Relaxed point defects in MnPtSb (F-43m)

Each is one defect in a periodic cell, named by the atoms that it adds and removes. Nearby atoms may have rearranged, and its site needn't be the most stable one. Unless it was free, the lattice is the bulk crystal's, which may come from another functional.

One Mn vacancy (Mn15Pt16Sb16, net moment 60.5 μB), relaxed in r2SCAN:
47
Lattice="-6.2127 6.2127 -6.2127 6.2127 6.2127 -6.2127 6.2127 -6.2127 -6.2127" pbc="T T T"
Mn 3.109 3.109 -12.418
Sb 6.213 3.106 -12.425
Sb 3.106 6.213 -12.425
Pt 7.772 1.539 -10.886
Pt 4.673 4.673 -10.866
Pt 1.539 7.772 -10.886
Pt 1.605 1.605 -10.82
Sb 0 0 -9.396
Mn 3.109 0.008 -9.316
Sb 6.213 0 -9.319
Mn 9.316 -0.008 -9.316
Mn 0.008 3.109 -9.316
Sb 3.129 3.129 -9.296
Mn 6.22 3.103 -9.322
Sb 0 6.213 -9.319
Mn 3.103 6.22 -9.322
Mn -0.008 9.316 -9.316
Pt 7.752 -1.56 -7.752
Pt 1.539 -1.539 -7.772
Pt -1.539 1.539 -7.772
Pt 4.673 1.56 -7.752
Pt 1.56 4.673 -7.752
Pt -1.56 7.752 -7.752
Sb 6.213 -3.184 -6.213
Mn 3.103 -3.103 -6.22
Mn 0 0 -6.213
Sb 3.106 0 -6.213
Mn 6.213 0 -6.213
Mn -3.103 3.103 -6.22
Sb 0 3.106 -6.213
Mn 3.103 3.103 -6.205
Sb 6.213 3.184 -6.213
Sb -3.184 6.213 -6.213
Mn 0 6.213 -6.213
Sb 3.184 6.213 -6.213
Pt 4.673 -1.56 -4.673
Pt 1.539 1.539 -4.653
Pt -1.56 4.673 -4.673
Pt 4.608 4.608 -4.608
Sb 3.129 -3.129 -3.129
Mn 3.109 -0.008 -3.109
Sb -3.129 3.129 -3.129
Mn -0.008 3.109 -3.109
Sb 3.083 3.083 -3.083
Sb 0 0 -3.029
Pt 1.605 -1.605 -1.605
Pt -1.605 1.605 -1.605

One Pt vacancy (Mn16Pt15Sb16, net moment 66 μB), relaxed in r2SCAN:
47
Lattice="-6.2127 6.2127 -6.2127 6.2127 6.2127 -6.2127 6.2127 -6.2127 -6.2127" pbc="T T T"
Pt 4.678 4.678 -17.096
Sb 3.115 3.115 -15.538
Mn 6.207 3.116 -15.526
Mn 3.116 6.207 -15.526
Pt 4.641 1.564 -13.96
Pt 1.564 4.641 -13.96
Sb 3.046 0.061 -12.365
Sb 0.061 3.046 -12.365
Sb 6.219 3.115 -12.434
Sb 3.115 6.219 -12.434
Mn 6.207 6.207 -12.435
Mn 0.085 0.085 -12.341
Mn 3.022 3.022 -12.341
Pt 4.641 -1.534 -10.861
Pt 7.766 1.553 -10.872
Pt -1.534 4.641 -10.861
Pt 4.641 4.641 -10.883
Pt 1.553 7.766 -10.872
Sb 0.061 0.061 -9.38
Mn 3.022 0.085 -9.404
Mn 0.085 3.022 -9.404
Sb 3.046 3.046 -9.38
Sb 3.115 -3.113 -9.31
Mn 6.207 -3.1 -9.309
Sb 6.219 -0.009 -9.31
Sb -3.113 3.115 -9.31
Mn 6.203 3.112 -9.313
Mn -3.1 6.207 -9.309
Sb -0.009 6.219 -9.31
Mn 3.112 6.203 -9.313
Sb 6.204 6.204 -9.326
Pt 1.564 -1.534 -7.785
Pt 4.641 1.542 -7.785
Pt -1.534 1.564 -7.785
Pt 1.542 4.641 -7.785
Pt 4.678 -4.671 -7.747
Pt -4.671 4.678 -7.747
Mn 3.116 -3.1 -6.219
Sb 3.115 -0.009 -6.206
Mn 6.207 -0.01 -6.219
Mn -3.1 3.116 -6.219
Sb -0.009 3.115 -6.206
Mn 3.112 3.112 -6.223
Sb 6.204 3.1 -6.221
Mn -0.01 6.207 -6.219
Sb 3.1 6.204 -6.221
Pt 1.553 1.553 -4.66

One Sb vacancy (Mn16Pt16Sb15, net moment 66.6 μB), relaxed in r2SCAN:
47
Lattice="-6.2127 6.2127 -6.2127 6.2127 6.2127 -6.2127 6.2127 -6.2127 -6.2127" pbc="T T T"
Pt 4.665 4.665 -17.071
Pt 7.76 4.646 -13.973
Pt 4.646 7.76 -13.973
Sb 3.129 0.014 -12.411
Mn 6.211 0.002 -12.424
Sb 0.014 3.129 -12.411
Mn 3.106 3.106 -12.389
Sb 6.198 3.084 -12.411
Mn 0.002 6.211 -12.424
Sb 3.084 6.198 -12.411
Pt 1.525 1.525 -10.9
Pt 7.78 1.547 -10.878
Pt 4.688 4.688 -10.9
Pt 1.547 7.78 -10.878
Sb 0.014 0.014 -9.297
Mn 3.106 0.036 -9.319
Sb 6.198 0.014 -9.341
Mn 9.319 0 -9.319
Mn 0.036 3.106 -9.319
Mn 6.177 3.106 -9.319
Sb 0.014 6.198 -9.341
Mn 3.106 6.177 -9.319
Sb 6.198 6.198 -9.297
Mn 0 9.319 -9.319
Pt 4.665 -4.646 -7.76
Pt 7.76 -1.547 -7.78
Pt -4.646 4.665 -7.76
Pt -1.547 7.76 -7.78
Pt 4.688 1.525 -7.738
Pt 1.525 4.688 -7.738
Mn 3.106 -3.106 -6.213
Mn 0.002 0.002 -6.214
Sb 3.084 0.014 -6.227
Mn -3.106 3.106 -6.213
Sb 0.014 3.084 -6.227
Mn 3.106 3.106 -6.249
Sb 6.198 3.129 -6.227
Sb 3.129 6.198 -6.227
Mn 6.211 6.211 -6.214
Pt 4.646 -1.547 -4.665
Pt -1.547 4.646 -4.665
Pt 1.547 1.547 -4.646
Sb 3.106 -3.106 -3.106
Mn 3.106 0 -3.106
Sb -3.106 3.106 -3.106
Mn 0 3.106 -3.106
Sb 3.106 3.106 -3.106
